Relaxed structures from a DFT study of a free-standing (011) film of 12 cation layers cut from polar orthorhombic (Pca21) Hf0.5Zr0.5O2; polar axis c, Hf and Zr in alternate planes, 1×2 cell, with 1 × (O²⁻ added on the positive face and O²⁻ taken off on the negative face) per 75 Å² cell

They can include metastable forms, forms that only their symmetry keeps from distorting, and reference structures, such as a clean host or a free molecule. Many lattices were held, and may come from another functional. Learned potentials proposed many of the starting structures, and made any amorphous part.

A film (24 Hf, 96 O and 24 Zr atoms), relaxed in r2SCAN+rVV10:
144
Lattice="5.2481 0 0 0.0364 14.2837 0 0 0 35.1" pbc="T T F"
O 0.085 5.435 7.008
O 4.049 1.673 7.505
O 3.994 8.783 7.609
O 1.289 8.875 7.704
O 1.316 2.007 7.887
Zr 5.075 3.56 7.93
Hf 0.032 7.205 7.889
O 0.877 12.567 7.983
Hf 0.178 0.311 8.067
O 3.561 11.576 8.102
Zr 5.258 10.532 8.185
O 3.152 3.931 8.516
O 3.874 6.862 9.313
Hf 2.723 8.749 9.258
O 3.965 14.111 9.321
Hf 2.825 1.807 9.404
O 0.505 4.557 9.502
O 1.273 7.135 9.539
Zr 2.485 12.53 9.487
O 1.367 0.199 9.7
O 1.593 10.518 9.782
Zr 2.422 5.233 9.851
O 4.421 9.816 9.902
O 4.742 2.273 9.97
O 2.148 3.114 10.822
O 3.872 12.225 11.111
O 3.878 5.161 11.298
Zr 5.018 7.028 11.291
Zr 5.059 14.234 11.311
Hf 0.203 3.543 11.434
O 3.182 8.12 11.417
O 1.264 12.545 11.382
Hf 0.154 10.74 11.489
O 3.176 0.751 11.581
O 1.291 5.546 11.659
O 0.665 8.713 11.983
O 0.548 1.503 12.299
O 4.005 3.388 13.012
O 3.993 10.478 12.966
Hf 2.799 12.389 13.007
Zr 2.444 1.799 13.137
Hf 2.785 5.226 13.146
Zr 2.46 8.856 13.182
O 1.398 10.784 13.218
O 1.343 3.69 13.332
O 4.505 6.51 13.307
O 4.616 13.396 13.281
O 1.919 6.918 13.909
O 1.965 14.002 13.86
O 3.85 1.546 14.75
O 3.832 8.723 14.802
Zr 5.079 3.42 14.864
Zr 5.053 10.59 14.865
Hf 0.192 14.277 14.939
Hf 0.144 7.153 15.024
O 3.25 11.718 15.027
O 1.244 1.844 15.069
O 3.282 4.607 15.105
O 1.203 9.009 15.065
O 0.63 5.154 15.625
O 0.636 12.273 15.61
O 4.013 14.058 16.52
Hf 2.767 1.634 16.6
O 3.98 6.939 16.585
Hf 2.762 8.789 16.64
Zr 2.446 12.472 16.724
O 1.349 0.063 16.824
Zr 2.414 5.342 16.784
O 4.512 2.799 16.876
O 1.354 7.232 16.879
O 4.513 9.971 16.874
O 1.887 3.319 17.382
O 1.889 10.465 17.377
O 3.841 12.254 18.327
O 3.816 5.129 18.379
Zr 5.074 14.134 18.38
Zr 5.039 7 18.46
O 3.245 1.007 18.601
Hf 0.132 3.546 18.555
O 3.253 8.188 18.649
Hf 0.147 10.69 18.556
O 1.215 12.541 18.625
O 1.19 5.408 18.665
O 0.612 1.547 19.162
O 0.629 8.705 19.191
O 3.986 3.348 20.131
O 3.988 10.481 20.14
Hf 2.752 5.199 20.228
Hf 2.764 12.324 20.156
Zr 2.423 1.753 20.29
O 1.358 3.615 20.412
Zr 2.414 8.878 20.354
O 1.363 10.764 20.427
O 4.519 13.501 20.403
O 4.474 6.416 20.48
O 1.907 14.013 20.897
O 1.862 6.889 20.975
O 3.822 1.531 21.882
Zr 5.052 3.391 22.021
O 3.801 8.71 21.992
Zr 5.028 10.556 22.02
Hf 0.166 14.239 22.036
O 1.193 1.792 22.171
O 3.236 4.532 22.212
Hf 0.111 7.11 22.191
O 3.235 11.735 22.178
O 1.164 8.984 22.273
O 0.601 5.111 22.719
O 0.648 12.264 22.728
O 3.978 13.987 23.591
Hf 2.746 1.643 23.71
O 3.954 6.894 23.747
Hf 2.721 8.767 23.813
Zr 2.381 5.281 23.89
Zr 2.416 12.353 23.873
O 1.352 0.01 23.963
O 4.524 2.701 24.045
O 1.366 7.157 23.999
O 4.396 10.129 24.076
O 1.816 3.237 24.503
O 1.818 10.491 24.615
Zr 5.061 14.145 25.335
O 3.782 4.957 25.427
O 3.278 1 25.664
Zr 4.98 6.859 25.71
O 3.766 12.421 25.67
O 1.191 5.303 25.779
O 3.249 8.216 25.756
Hf 0.087 3.453 25.874
Hf 5.217 10.637 25.901
O 1.042 12.548 25.925
O 0.576 8.68 26.233
O 0.632 1.385 26.353
Hf 2.706 5.118 27.243
Zr 2.457 1.66 27.331
O 3.876 3.18 27.336
Hf 2.536 12.16 27.286
Zr 2.258 8.758 27.369
O 3.746 10.461 27.361
O 4.426 6.195 27.453
O 1.419 3.474 27.57
O 1.244 10.667 27.682
O 1.995 6.924 28.009
O 2.661 13.996 28.092

A film (24 Hf, 96 O and 24 Zr atoms), relaxed in r2SCAN+rVV10:
144
Lattice="5.2481 0 0 0.0364 14.2837 0 0 0 35.1" pbc="T T F"
O 0.087 5.434 7.022
O 4.053 1.674 7.517
O 3.997 8.783 7.622
O 1.292 8.874 7.718
O 1.32 2.007 7.901
Zr 5.077 3.56 7.943
Hf 0.035 7.205 7.903
O 0.879 12.566 7.996
Hf 0.181 0.312 8.078
O 3.563 11.574 8.115
Zr 5.26 10.531 8.198
O 3.157 3.93 8.534
O 3.877 6.861 9.326
Hf 2.726 8.748 9.272
O 3.967 14.11 9.332
Hf 2.828 1.806 9.417
O 0.511 4.554 9.516
Zr 2.488 12.529 9.499
O 1.276 7.135 9.554
O 1.37 0.198 9.712
O 1.596 10.518 9.796
Zr 2.425 5.234 9.867
O 4.425 9.815 9.915
O 4.746 2.27 9.984
O 2.151 3.11 10.84
O 3.876 12.223 11.122
O 3.882 5.16 11.311
Zr 5.021 7.028 11.306
Zr 5.063 14.232 11.322
Hf 0.206 3.542 11.446
O 3.185 8.118 11.431
O 1.268 12.544 11.394
Hf 0.158 10.739 11.501
O 3.178 0.746 11.591
O 1.295 5.545 11.672
O 0.668 8.712 11.997
O 0.549 1.5 12.314
O 4.009 3.387 13.023
O 3.996 10.475 12.977
Hf 2.802 12.387 13.017
Zr 2.447 1.799 13.145
Hf 2.789 5.225 13.159
Zr 2.463 8.854 13.197
O 1.401 10.783 13.231
O 1.346 3.689 13.343
O 4.51 6.507 13.321
O 4.62 13.393 13.291
O 1.924 6.916 13.923
O 1.97 13.999 13.871
O 3.855 1.545 14.757
O 3.836 8.72 14.815
Zr 5.083 3.419 14.873
Zr 5.056 10.587 14.875
Hf 0.196 14.276 14.946
Hf 0.149 7.15 15.04
O 3.254 11.716 15.035
O 1.247 1.843 15.077
O 3.286 4.603 15.117
O 1.208 9.006 15.079
O 0.635 5.15 15.636
O 0.638 12.272 15.619
O 4.015 14.057 16.526
Hf 2.769 1.633 16.604
O 3.989 6.934 16.602
Hf 2.767 8.783 16.654
Zr 2.448 12.469 16.729
O 1.351 0.063 16.832
Zr 2.421 5.34 16.797
O 4.516 2.795 16.885
O 1.362 7.225 16.891
O 4.516 9.97 16.882
O 1.89 3.313 17.389
O 1.895 10.464 17.384
O 3.845 12.253 18.331
O 3.821 5.125 18.392
Zr 5.075 14.133 18.382
Zr 5.048 6.993 18.486
O 3.245 1.009 18.607
Hf 0.138 3.54 18.56
Hf 0.151 10.686 18.562
O 1.215 12.54 18.633
O 1.194 5.397 18.671
O 3.259 8.178 18.662
O 0.612 1.544 19.174
O 0.636 8.706 19.186
O 3.987 3.342 20.14
O 3.99 10.471 20.142
Hf 2.755 5.207 20.236
Hf 2.765 12.321 20.154
Zr 2.425 1.742 20.296
O 1.367 3.605 20.424
Zr 2.41 8.86 20.362
O 1.37 10.755 20.433
O 4.513 13.518 20.401
O 4.489 6.402 20.506
O 1.906 14.014 20.905
O 1.858 6.888 20.959
O 3.811 1.533 21.905
Zr 5.047 3.39 22.003
O 3.807 8.68 22.001
Zr 5.035 10.542 22.016
Hf 0.16 14.225 22.04
O 1.178 1.784 22.205
O 3.255 4.569 22.222
O 3.25 11.753 22.151
Hf 0.124 7.074 22.259
O 1.159 8.961 22.287
O 0.642 5.071 22.721
O 0.649 12.268 22.701
O 3.983 13.989 23.609
Hf 2.72 1.613 23.722
Hf 2.741 8.743 23.796
Zr 2.401 5.239 23.914
O 4.061 6.888 23.864
Zr 2.42 12.313 23.85
O 4.458 2.782 24.043
O 1.498 7.092 23.96
O 4.384 10.191 24.039
O 1.382 14.261 24.005
O 1.81 10.498 24.549
O 1.807 3.185 24.573
Zr 5.043 14.073 25.357
O 3.67 5.04 25.635
O 3.292 1.009 25.686
O 0.982 5.194 25.733
O 3.325 8.382 25.747
O 3.711 12.404 25.666
Hf 5.206 3.36 25.877
Hf 5.208 10.587 25.883
Zr 4.928 6.876 26.033
O 0.993 12.48 25.997
O 0.654 8.677 26.053
O 0.586 1.341 26.373
Hf 2.424 5.085 27.234
Zr 2.399 1.612 27.335
Zr 2.257 8.597 27.34
Hf 2.547 12.079 27.302
O 3.754 3.179 27.375
O 3.829 10.48 27.412
O 1.277 3.437 27.622
O 1.243 6.804 27.619
O 3.735 6.71 27.66
O 1.327 10.489 27.653
O 2.644 13.954 28.078

A film (24 Hf, 96 O and 24 Zr atoms), relaxed in r2SCAN+rVV10:
144
Lattice="5.2481 0 0 0.0364 14.2837 0 0 0 35.1" pbc="T T F"
O 0.077 5.433 6.979
O 4.04 1.668 7.475
O 3.987 8.783 7.58
O 1.281 8.874 7.675
O 1.307 2.003 7.855
Zr 5.066 3.557 7.899
Hf 0.025 7.204 7.859
Hf 0.17 0.307 8.038
O 0.869 12.563 7.956
O 3.554 11.572 8.078
Zr 5.253 10.53 8.159
O 3.143 3.93 8.481
Hf 2.716 8.747 9.23
O 3.866 6.861 9.283
O 3.958 14.107 9.294
Hf 2.817 1.803 9.371
O 0.497 4.555 9.47
O 1.266 7.134 9.509
Zr 2.478 12.527 9.462
O 1.359 0.196 9.671
Zr 2.413 5.23 9.818
O 1.586 10.515 9.756
O 4.732 2.275 9.935
O 4.416 9.812 9.875
O 2.139 3.112 10.788
O 3.863 12.221 11.085
O 3.869 5.158 11.265
Zr 5.009 7.027 11.259
Zr 5.052 14.226 11.285
Hf 0.195 3.539 11.4
O 3.172 8.119 11.388
O 1.255 12.541 11.354
Hf 0.144 10.737 11.464
O 3.169 0.745 11.551
O 1.281 5.543 11.627
O 0.655 8.709 11.959
O 0.54 1.501 12.263
O 3.984 10.477 12.941
O 3.995 3.379 12.976
Hf 2.79 12.384 12.985
Zr 2.433 1.79 13.105
Hf 2.776 5.222 13.109
Zr 2.451 8.856 13.154
O 1.389 10.782 13.191
O 1.335 3.683 13.3
O 4.494 6.509 13.272
O 4.608 13.388 13.257
O 1.95 13.996 13.828
O 1.913 6.914 13.88
O 3.839 1.53 14.717
Zr 5.069 3.408 14.823
O 3.822 8.728 14.775
Zr 5.042 10.592 14.844
Hf 0.182 14.263 14.922
O 1.232 1.831 15.039
Hf 0.134 7.155 14.985
O 1.194 9.01 15.036
O 3.239 11.717 15.009
O 3.277 4.601 15.062
O 0.615 5.149 15.587
O 0.633 12.265 15.59
O 3.97 6.945 16.543
O 4.006 14.042 16.505
Hf 2.753 1.612 16.565
Hf 2.753 8.795 16.613
Zr 2.406 5.346 16.728
Zr 2.438 12.461 16.721
O 1.337 0.049 16.804
O 4.497 2.783 16.829
O 1.345 7.233 16.836
O 4.502 9.978 16.858
O 1.88 3.312 17.327
O 1.876 10.462 17.362
O 3.818 5.129 18.31
O 3.826 12.25 18.338
Zr 5.037 7.007 18.41
Zr 5.057 14.113 18.385
Hf 0.127 3.542 18.478
O 3.217 0.978 18.574
O 1.185 5.406 18.603
O 3.244 8.177 18.619
Hf 0.137 10.689 18.553
O 1.205 12.535 18.625
O 0.591 1.549 19.111
O 0.623 8.702 19.161
O 3.949 3.329 20.039
Hf 2.743 5.205 20.141
O 3.985 10.472 20.142
Zr 2.381 1.71 20.249
Hf 2.762 12.334 20.188
Zr 2.41 8.878 20.331
O 1.347 3.613 20.351
O 4.482 6.395 20.419
O 1.362 10.753 20.423
O 4.51 13.514 20.429
O 1.851 6.87 20.925
O 1.877 14.006 20.927
O 3.798 1.503 21.821
Zr 5.035 3.399 21.852
O 3.79 8.664 21.958
Zr 5.027 10.544 22.019
O 1.154 1.781 22.144
O 3.252 4.604 22.107
Hf 0.11 7.079 22.133
Hf 0.113 14.22 22.143
O 1.156 8.935 22.234
O 3.252 11.751 22.193
O 0.611 5.085 22.699
O 0.635 12.263 22.708
Hf 2.74 1.541 23.63
O 3.987 6.841 23.735
O 3.992 14.065 23.748
O 4.446 2.83 23.798
Zr 2.436 5.273 23.818
Hf 2.711 8.753 23.786
Zr 2.377 12.421 23.883
O 1.373 7.107 23.993
O 4.424 10.019 24.035
O 1.356 0.062 24.077
O 1.804 3.273 24.312
O 1.841 10.419 24.54
Hf 0.123 3.478 25.379
O 3.776 4.892 25.471
Zr 5.019 6.871 25.646
O 3.693 12.366 25.604
O 3.361 1.41 25.687
O 3.243 8.129 25.749
O 0.982 12.405 25.685
O 1.212 5.243 25.835
Hf 5.17 10.606 25.842
Zr 5.008 14.15 25.961
O 0.578 8.656 26.214
O 0.579 1.861 26.449
Hf 2.435 12.28 27.184
Hf 2.742 5.331 27.325
Zr 2.273 8.866 27.333
O 3.703 10.469 27.307
Zr 2.409 1.422 27.379
O 4.498 6.189 27.454
O 1.247 13.99 27.53
O 1.219 10.713 27.613
O 3.754 14.016 27.623
O 2.67 3.392 27.925
O 2.04 7.058 28.121

A film (24 Hf, 96 O and 24 Zr atoms), relaxed in r2SCAN+rVV10:
144
Lattice="5.2481 0 0 0.0364 14.2837 0 0 0 35.1" pbc="T T F"
O 0.074 5.438 7.009
O 4.036 1.674 7.507
O 3.982 8.787 7.612
O 1.277 8.878 7.707
O 1.303 2.009 7.888
Zr 5.062 3.562 7.93
Hf 0.021 7.209 7.891
O 0.865 12.569 7.989
Hf 0.165 0.313 8.072
O 3.549 11.579 8.109
Zr 5.247 10.536 8.189
O 3.14 3.934 8.513
O 3.862 6.864 9.315
Hf 2.712 8.752 9.261
O 3.952 14.114 9.327
Hf 2.812 1.808 9.402
O 0.493 4.558 9.501
O 1.261 7.138 9.542
Zr 2.474 12.533 9.494
O 1.356 0.202 9.704
O 1.582 10.521 9.788
Zr 2.409 5.233 9.85
O 4.411 9.819 9.906
O 4.728 2.275 9.971
O 2.136 3.117 10.818
O 3.861 12.228 11.117
O 3.866 5.159 11.297
Zr 5.006 7.029 11.289
Zr 5.048 14.234 11.319
Hf 0.192 3.54 11.434
O 3.17 8.124 11.417
O 1.252 12.548 11.386
Hf 0.141 10.744 11.493
O 3.164 0.744 11.592
O 1.278 5.545 11.659
O 0.65 8.714 11.99
O 0.539 1.504 12.298
O 3.994 3.38 13.01
O 3.978 10.485 12.97
Hf 2.787 12.395 13.016
Zr 2.43 1.793 13.147
Hf 2.773 5.221 13.14
Zr 2.448 8.863 13.181
O 1.386 10.79 13.222
O 1.332 3.685 13.332
O 4.492 6.508 13.301
O 4.607 13.394 13.295
O 1.914 6.918 13.906
O 1.946 14.001 13.87
O 3.837 1.536 14.758
O 3.825 8.731 14.797
Zr 5.068 3.408 14.862
Zr 5.039 10.602 14.869
Hf 0.136 7.157 15.007
O 3.238 11.729 15.039
Hf 0.178 14.271 14.963
O 1.231 1.836 15.076
O 3.27 4.59 15.096
O 1.193 9.016 15.064
O 0.613 5.151 15.609
O 0.627 12.273 15.632
Hf 2.752 1.624 16.614
O 3.966 6.933 16.557
Hf 2.753 8.797 16.63
O 4.002 14.059 16.552
O 1.334 0.063 16.845
Zr 2.398 5.335 16.759
Zr 2.437 12.477 16.752
O 4.503 2.779 16.879
O 1.344 7.23 16.861
O 4.498 9.989 16.873
O 1.867 3.311 17.371
O 1.884 10.468 17.393
O 3.81 5.102 18.338
Zr 5.036 6.994 18.415
O 3.823 12.277 18.369
Zr 5.052 14.136 18.43
O 3.219 1.018 18.638
Hf 0.121 3.526 18.551
O 1.178 5.389 18.633
O 3.253 8.172 18.616
Hf 0.133 10.707 18.562
O 1.203 12.556 18.659
O 0.604 1.547 19.187
O 0.611 8.701 19.168
O 3.962 3.326 20.138
O 3.984 10.497 20.132
Hf 2.73 5.17 20.165
Hf 2.76 12.347 20.22
Zr 2.392 1.72 20.344
Zr 2.42 8.908 20.302
O 1.338 3.607 20.422
O 4.481 6.357 20.414
O 1.356 10.769 20.419
O 4.486 13.553 20.472
O 1.87 6.87 20.888
O 1.873 14.026 20.984
O 3.825 8.672 21.884
O 3.773 1.562 21.99
Zr 5.002 3.404 22.017
Hf 0.138 7.096 22.042
Zr 5.052 10.536 22.023
O 3.207 4.584 22.178
O 1.197 8.935 22.175
O 3.239 11.674 22.212
Hf 0.116 14.247 22.186
O 1.136 1.836 22.27
O 0.622 5.118 22.721
O 0.603 12.25 22.727
O 3.949 6.839 23.591
Hf 2.752 8.783 23.714
O 3.958 14.033 23.745
Hf 2.691 1.619 23.808
Zr 2.387 5.204 23.873
Zr 2.386 12.422 23.89
O 1.333 0.013 23.999
O 1.359 7.146 23.962
O 4.53 9.84 24.046
O 4.367 2.982 24.073
O 1.823 10.375 24.506
O 1.787 3.343 24.612
Zr 5.032 6.998 25.336
O 3.788 12.095 25.425
O 3.736 5.274 25.67
O 3.285 8.135 25.664
Zr 4.985 13.997 25.706
O 3.218 1.071 25.754
O 1.198 12.443 25.779
Hf 5.187 3.488 25.899
O 1.013 5.4 25.922
Hf 0.095 10.592 25.874
O 0.546 1.533 26.233
O 0.64 8.523 26.352
Hf 2.713 12.256 27.243
Hf 2.506 5.013 27.286
Zr 2.464 8.798 27.331
O 3.883 10.316 27.335
Zr 2.228 1.611 27.367
O 3.715 3.314 27.36
O 4.433 13.332 27.451
O 1.427 10.611 27.57
O 1.214 3.52 27.679
O 2.004 14.062 28.01
O 2.631 6.849 28.091

A film (24 Hf, 96 O and 24 Zr atoms), relaxed in r2SCAN+rVV10:
144
Lattice="5.2481 0 0 0.0364 14.2837 0 0 0 35.1" pbc="T T F"
O 0.072 5.441 7.016
O 4.034 1.677 7.513
O 3.981 8.79 7.619
O 1.275 8.881 7.715
O 1.302 2.012 7.896
Zr 5.06 3.565 7.937
Hf 0.019 7.211 7.897
O 0.863 12.573 7.995
Hf 0.163 0.316 8.08
O 3.548 11.583 8.114
Zr 5.245 10.539 8.195
O 3.138 3.937 8.52
O 3.861 6.867 9.322
Hf 2.71 8.755 9.268
O 3.95 14.117 9.334
Hf 2.81 1.811 9.41
O 0.49 4.561 9.509
O 1.26 7.14 9.549
Zr 2.472 12.536 9.5
O 1.354 0.205 9.712
O 1.58 10.524 9.794
Zr 2.407 5.235 9.858
O 4.408 9.823 9.911
O 4.726 2.278 9.978
O 2.134 3.12 10.825
O 3.859 12.232 11.124
O 3.864 5.162 11.304
Zr 5.004 7.032 11.295
Zr 5.046 14.236 11.328
Hf 0.19 3.543 11.441
O 3.168 8.128 11.423
O 1.25 12.551 11.393
Hf 0.139 10.748 11.499
O 3.162 0.748 11.6
O 1.276 5.548 11.667
O 0.648 8.717 11.996
O 0.537 1.508 12.305
O 3.991 3.382 13.018
O 3.977 10.489 12.976
Hf 2.785 12.399 13.024
Hf 2.771 5.223 13.147
Zr 2.428 1.794 13.155
Zr 2.446 8.867 13.186
O 1.384 10.793 13.228
O 1.33 3.687 13.341
O 4.489 6.512 13.307
O 4.605 13.398 13.304
O 1.912 6.922 13.913
O 1.944 14.004 13.877
O 3.834 1.537 14.768
O 3.823 8.736 14.803
Zr 5.065 3.409 14.87
Zr 5.038 10.606 14.874
Hf 0.133 7.161 15.013
O 3.237 11.733 15.047
Hf 0.176 14.273 14.975
O 1.228 1.838 15.086
O 3.269 4.597 15.102
O 1.191 9.019 15.07
O 0.611 5.156 15.615
O 0.628 12.275 15.638
Hf 2.751 1.624 16.625
O 3.962 6.939 16.564
Hf 2.75 8.802 16.633
O 4.006 14.062 16.566
Zr 2.395 5.337 16.763
Zr 2.438 12.479 16.761
O 1.336 0.062 16.855
O 4.499 2.785 16.886
O 1.342 7.235 16.869
O 4.496 9.994 16.881
O 1.866 3.317 17.375
O 1.88 10.47 17.398
O 3.807 5.108 18.344
Zr 5.032 7 18.418
O 3.821 12.279 18.383
Zr 5.055 14.135 18.453
O 3.22 1.016 18.649
Hf 0.12 3.527 18.557
O 1.172 5.394 18.642
O 3.25 8.185 18.622
Hf 0.133 10.708 18.568
O 1.201 12.552 18.665
O 0.606 1.554 19.182
O 0.608 8.706 19.18
O 3.961 3.323 20.144
O 3.982 10.5 20.144
Hf 2.726 5.174 20.164
Hf 2.76 12.364 20.23
Zr 2.417 8.903 20.31
Zr 2.385 1.709 20.353
O 1.341 3.603 20.429
O 4.469 6.384 20.413
O 1.362 10.765 20.432
O 4.495 13.55 20.5
O 1.863 6.88 20.897
O 1.865 14.032 20.973
O 3.809 8.683 21.91
O 3.774 1.541 22.003
Zr 5.006 3.399 22.017
Hf 0.128 7.09 22.049
Zr 5.043 10.543 22.01
O 3.218 4.613 22.153
O 1.177 8.934 22.212
O 3.254 11.721 22.225
O 1.126 1.821 22.287
Hf 0.123 14.219 22.256
O 0.621 5.13 22.696
O 0.639 12.219 22.733
O 3.952 6.851 23.614
Hf 2.722 8.761 23.73
Hf 2.706 1.605 23.797
Zr 2.389 5.17 23.854
Zr 2.403 12.391 23.918
O 4.059 14.037 23.866
O 4.347 3.059 24.041
O 1.35 7.121 24.009
O 4.459 9.93 24.048
O 1.496 14.241 23.968
O 1.773 3.36 24.551
O 1.808 10.332 24.579
Zr 5.01 6.936 25.364
O 3.672 12.188 25.639
O 3.293 1.25 25.749
O 3.675 5.268 25.672
O 3.296 8.155 25.692
O 0.985 12.342 25.739
Hf 5.171 3.449 25.887
Hf 5.21 10.509 25.881
O 0.956 5.341 26.003
Zr 4.932 14.025 26.033
O 0.62 1.542 26.059
O 0.59 8.489 26.376
Hf 2.428 12.235 27.238
Zr 2.226 1.462 27.344
Hf 2.511 4.943 27.308
Zr 2.403 8.761 27.341
O 3.793 3.344 27.418
O 3.758 10.326 27.38
O 1.282 10.585 27.627
O 1.25 13.953 27.622
O 1.291 3.353 27.658
O 3.741 13.86 27.662
O 2.607 6.818 28.084

A film (24 Hf, 96 O and 24 Zr atoms), relaxed in r2SCAN+rVV10:
144
Lattice="5.2481 0 0 0.0364 14.2837 0 0 0 35.1" pbc="T T F"
O 0.076 5.433 6.978
O 4.039 1.672 7.475
O 3.984 8.782 7.581
O 1.279 8.874 7.676
O 1.306 2.006 7.854
Zr 5.066 3.559 7.898
Hf 0.023 7.204 7.86
Hf 0.168 0.31 8.036
O 0.867 12.565 7.955
O 3.552 11.576 8.073
Zr 5.249 10.532 8.157
O 3.144 3.928 8.487
Hf 2.714 8.747 9.23
O 3.865 6.859 9.284
O 3.954 14.111 9.291
Hf 2.815 1.805 9.371
O 0.496 4.551 9.472
O 1.264 7.132 9.51
Zr 2.477 12.53 9.459
O 1.358 0.198 9.669
Zr 2.412 5.229 9.822
O 1.584 10.517 9.754
O 4.731 2.265 9.946
O 4.411 9.817 9.873
O 2.138 3.109 10.792
O 3.865 12.226 11.081
O 3.868 5.155 11.267
Zr 5.009 7.023 11.262
Zr 5.049 14.235 11.282
Hf 0.194 3.537 11.406
O 3.172 8.117 11.386
O 1.255 12.546 11.352
Hf 0.144 10.742 11.458
O 3.163 0.74 11.559
O 1.281 5.541 11.628
O 0.652 8.711 11.953
O 0.539 1.5 12.274
O 3.979 10.478 12.932
O 3.996 3.381 12.983
Hf 2.789 12.394 12.978
Zr 2.435 1.795 13.114
Hf 2.775 5.218 13.116
Zr 2.447 8.856 13.148
O 1.386 10.786 13.189
O 1.333 3.684 13.302
O 4.497 6.5 13.274
O 4.609 13.394 13.256
O 1.953 13.999 13.84
O 1.913 6.915 13.875
O 3.839 1.544 14.727
Zr 5.07 3.412 14.838
O 3.824 8.718 14.762
Zr 5.04 10.593 14.826
Hf 0.179 14.277 14.919
O 1.234 1.841 15.043
Hf 0.137 7.146 14.987
O 1.193 9.006 15.033
O 3.241 11.725 14.994
O 3.271 4.592 15.075
O 0.622 5.146 15.586
O 0.622 12.271 15.592
O 3.973 6.921 16.541
O 4.002 14.069 16.503
Hf 2.754 1.633 16.584
Hf 2.751 8.777 16.593
Zr 2.44 12.483 16.694
O 1.336 0.068 16.801
Zr 2.404 5.327 16.753
O 1.346 7.217 16.839
O 4.495 9.975 16.825
O 4.504 2.786 16.861
O 1.891 10.465 17.337
O 1.867 3.311 17.353
O 3.807 5.102 18.347
O 3.837 12.28 18.298
Zr 5.033 6.976 18.419
Zr 5.06 14.146 18.373
Hf 0.123 3.527 18.545
Hf 0.141 10.706 18.484
O 3.221 1.01 18.605
O 1.181 5.386 18.631
O 3.24 8.147 18.587
O 1.209 12.557 18.595
O 0.604 8.707 19.115
O 0.609 1.546 19.156
O 3.962 10.484 20.04
O 3.971 3.32 20.139
Hf 2.764 12.359 20.132
Hf 2.74 5.184 20.196
Zr 2.398 1.723 20.319
Zr 2.392 8.867 20.259
O 1.348 3.599 20.417
O 4.485 6.374 20.437
O 1.36 10.771 20.356
O 4.507 13.537 20.409
O 1.852 6.868 20.915
O 1.874 14.011 20.934
O 3.815 8.649 21.822
Zr 5.048 10.548 21.854
O 3.772 1.521 21.956
Zr 5.012 3.396 22.015
Hf 0.097 7.081 22.15
O 1.171 8.928 22.146
O 3.268 11.752 22.107
Hf 0.125 14.22 22.126
O 1.138 1.791 22.23
O 3.233 4.606 22.192
O 0.619 5.12 22.699
O 0.623 12.228 22.707
Hf 2.757 8.685 23.632
O 4.003 13.986 23.733
Hf 2.691 1.61 23.781
O 3.976 6.924 23.751
O 4.464 9.972 23.801
Zr 2.453 12.419 23.817
Zr 2.357 5.275 23.882
O 4.404 2.878 24.032
O 1.388 14.252 23.993
O 1.376 7.2 24.068
O 1.823 10.416 24.313
O 1.819 3.278 24.538
Hf 0.143 10.624 25.379
O 3.794 12.037 25.47
O 3.669 5.225 25.605
Zr 5.035 14.015 25.642
O 3.223 0.99 25.747
O 0.959 5.265 25.683
O 3.371 8.547 25.688
Hf 5.147 3.464 25.841
O 1.23 12.388 25.835
Zr 4.981 7.008 25.964
O 0.556 1.515 26.214
O 0.592 9.003 26.446
Hf 2.41 5.138 27.184
Zr 2.253 1.724 27.331
O 3.68 3.329 27.307
Hf 2.76 12.475 27.324
Zr 2.419 8.564 27.379
O 1.222 6.848 27.531
O 4.516 13.332 27.452
O 1.196 3.571 27.612
O 3.73 6.874 27.624
O 2.683 10.535 27.923
O 2.058 14.201 28.122
